Relaxed surfaces of ZrCu4Ag (F-43m)

Miller indices refer to the conventional cell with roughly a = 6.9 Å. A slab's termination, or an adsorbate's site, needn't be the most stable one. Unless it was free, the lattice is the bulk crystal's, which may come from another functional.

A (311) slab (4 Ag, 16 Cu and 4 Zr atoms), relaxed in RPBE with the first 13 atoms held:
24
Lattice="5.0068 0 0 -2.5034 8.3028 0 0 0 22.7399" pbc="T T F"
Cu 0 0.051 6.475
Cu 0 2.323 7.273
Zr 2.503 3.797 7.286
Cu -1.264 6.387 7.304
Cu 1.264 6.387 7.304
Ag 2.503 0.775 7.61
Cu 0 4.534 8.385
Zr 0 0 9.186
Cu 0 6.791 9.449
Cu 1.256 2.641 9.456
Cu 3.751 2.641 9.456
Ag 2.503 5.284 9.72
Cu 2.503 0.76 10.52
Zr 0 4.53 11.36
Cu 2.503 3.028 11.588
Cu -1.27 7.144 11.593
Cu 1.27 7.144 11.593
Ag 0 1.492 11.835
Cu 2.503 5.285 12.81
Zr 2.503 0.744 13.268
Cu 1.218 3.307 13.702
Cu 3.788 3.307 13.702
Cu 2.503 7.684 13.71
Ag 0 6.03 13.88

A (311) slab (4 Ag, 16 Cu and 4 Zr atoms), relaxed in RPBE with the first 13 atoms held:
24
Lattice="5.0068 0 0 -2.5034 8.3028 0 0 0 22.7399" pbc="T T F"
Ag 0 6.021 6.379
Cu 1.219 3.33 6.547
Cu 3.787 3.33 6.547
Cu 2.503 7.682 6.534
Zr 2.503 0.754 6.962
Cu 2.503 5.293 7.47
Ag 0 1.51 8.385
Cu -1.256 7.169 8.649
Cu 1.256 7.169 8.649
Cu 2.503 3.017 8.656
Zr 0 4.529 8.919
Cu 2.503 0.76 9.72
Ag 2.503 5.284 10.52
Cu 1.253 2.658 10.781
Cu 3.754 2.658 10.781
Cu 0 6.796 10.821
Zr 0 0.026 11.164
Cu 0 4.55 11.913
Ag 2.503 0.799 12.662
Cu 0 2.325 12.981
Zr 2.503 3.811 12.961
Cu -1.265 6.409 12.973
Cu 1.265 6.409 12.973
Cu 0 0.066 13.846

A (311) slab with C added as an adsorbate (4 Ag, 1 C, 16 Cu and 4 Zr atoms), relaxed in RPBE with the first 13 atoms held:
25
Lattice="5.0068 0 0 -2.5034 8.3028 0 0 0 22.7399" pbc="T T F"
Cu 0 0.051 6.475
Cu 0 2.323 7.273
Zr 2.503 3.797 7.286
Cu -1.264 6.387 7.304
Cu 1.264 6.387 7.304
Ag 2.503 0.775 7.61
Cu 0 4.534 8.385
Zr 0 0 9.186
Cu 0 6.791 9.449
Cu 1.256 2.641 9.456
Cu 3.751 2.641 9.456
Ag 2.503 5.284 9.72
Cu 2.503 0.76 10.52
Zr -0.013 4.555 11.385
Ag 0.025 1.514 11.646
Cu 2.49 3.085 11.601
Cu -1.273 7.136 11.632
Cu 1.273 7.148 11.633
Cu 2.435 5.291 12.909
Zr 2.707 0.867 13.382
Cu 1.11 3.091 13.754
Cu 3.723 3.366 13.81
Cu 2.588 7.84 13.783
Ag -0.056 6.041 13.904
C -0.259 1.565 13.975

A (311) slab with C added as an adsorbate (4 Ag, 1 C, 16 Cu and 4 Zr atoms), relaxed in RPBE with the first 13 atoms held:
25
Lattice="5.0068 0 0 -2.5034 8.3028 0 0 0 22.7399" pbc="T T F"
Cu 0 0.051 6.475
Cu 0 2.323 7.273
Zr 2.503 3.797 7.286
Cu -1.264 6.387 7.304
Cu 1.264 6.387 7.304
Ag 2.503 0.775 7.61
Cu 0 4.534 8.385
Zr 0 0 9.186
Cu 0 6.791 9.449
Cu 1.256 2.641 9.456
Cu 3.751 2.641 9.456
Ag 2.503 5.284 9.72
Cu 2.503 0.76 10.52
Zr -0.003 4.559 11.392
Ag 0.002 1.519 11.647
Cu 2.504 3.082 11.593
Cu -1.268 7.14 11.641
Cu 1.271 7.137 11.641
Cu 2.508 5.277 12.921
Zr 2.498 0.887 13.385
Cu 1.199 3.227 13.775
Cu 3.815 3.221 13.772
Cu 2.503 7.835 13.771
Ag 0.003 6.036 13.904
C 0.006 1.532 13.97

A (311) slab with O added as an adsorbate (4 Ag, 16 Cu, 1 O and 4 Zr atoms), relaxed in RPBE with the first 13 atoms held:
25
Lattice="5.0068 0 0 -2.5034 8.3028 0 0 0 22.7399" pbc="T T F"
Cu 0 0.051 6.475
Cu 0 2.323 7.273
Zr 2.503 3.797 7.286
Cu -1.264 6.387 7.304
Cu 1.264 6.387 7.304
Ag 2.503 0.775 7.61
Cu 0 4.534 8.385
Zr 0 0 9.186
Cu 0 6.791 9.449
Cu 1.256 2.641 9.456
Cu 3.751 2.641 9.456
Ag 2.503 5.284 9.72
Cu 2.503 0.76 10.52
Zr -0.002 4.505 11.382
Cu 2.502 3.02 11.581
Cu -1.264 7.152 11.579
Cu 1.264 7.151 11.576
Ag 0.001 1.493 11.867
Cu 2.503 5.292 12.722
Zr 2.507 0.807 13.455
Cu 1.203 3.389 13.725
Cu 3.802 3.39 13.728
Cu 2.505 7.612 13.698
Ag 0 6.029 13.874
O 2.502 2.141 14.789

A (311) slab with O added as an adsorbate (4 Ag, 16 Cu, 1 O and 4 Zr atoms), relaxed in RPBE with the first 13 atoms held:
25
Lattice="5.0068 0 0 -2.5034 8.3028 0 0 0 22.7399" pbc="T T F"
Cu 0 0.051 6.475
Cu 0 2.323 7.273
Zr 2.503 3.797 7.286
Cu -1.264 6.387 7.304
Cu 1.264 6.387 7.304
Ag 2.503 0.775 7.61
Cu 0 4.534 8.385
Zr 0 0 9.186
Cu 0 6.791 9.449
Cu 1.256 2.641 9.456
Cu 3.751 2.641 9.456
Ag 2.503 5.284 9.72
Cu 2.503 0.76 10.52
Zr 0.013 4.511 11.333
Cu 2.509 3.028 11.581
Cu 1.284 7.158 11.572
Cu -1.247 7.171 11.664
Ag -0.001 1.501 11.825
Cu 2.5 5.305 12.755
Zr 2.572 0.711 13.439
Cu 1.229 3.353 13.678
Cu 3.808 3.365 13.664
Cu 2.526 7.694 13.797
Ag -0.026 5.926 13.873
O 0.926 8.214 14.897

A (311) slab with O added as an adsorbate (4 Ag, 16 Cu, 1 O and 4 Zr atoms), relaxed in RPBE with the first 13 atoms held:
25
Lattice="5.0068 0 0 -2.5034 8.3028 0 0 0 22.7399" pbc="T T F"
Ag 0 6.021 6.379
Cu 1.219 3.33 6.547
Cu 3.787 3.33 6.547
Cu 2.503 7.682 6.534
Zr 2.503 0.754 6.962
Cu 2.503 5.293 7.47
Ag 0 1.51 8.385
Cu -1.256 7.169 8.649
Cu 1.256 7.169 8.649
Cu 2.503 3.017 8.656
Zr 0 4.529 8.919
Cu 2.503 0.76 9.72
Ag 2.503 5.284 10.52
Cu 1.261 2.673 10.796
Cu 3.746 2.673 10.795
Cu 0.002 6.771 10.788
Zr 0.001 0.014 11.128
Cu 0 4.544 11.923
Ag 2.505 0.758 12.628
Cu 0.001 2.257 12.905
Cu -1.254 6.456 12.916
Cu 1.254 6.456 12.919
Zr 2.502 3.831 13.366
Cu -0.001 0.047 13.871
O 2.499 3.419 15.079
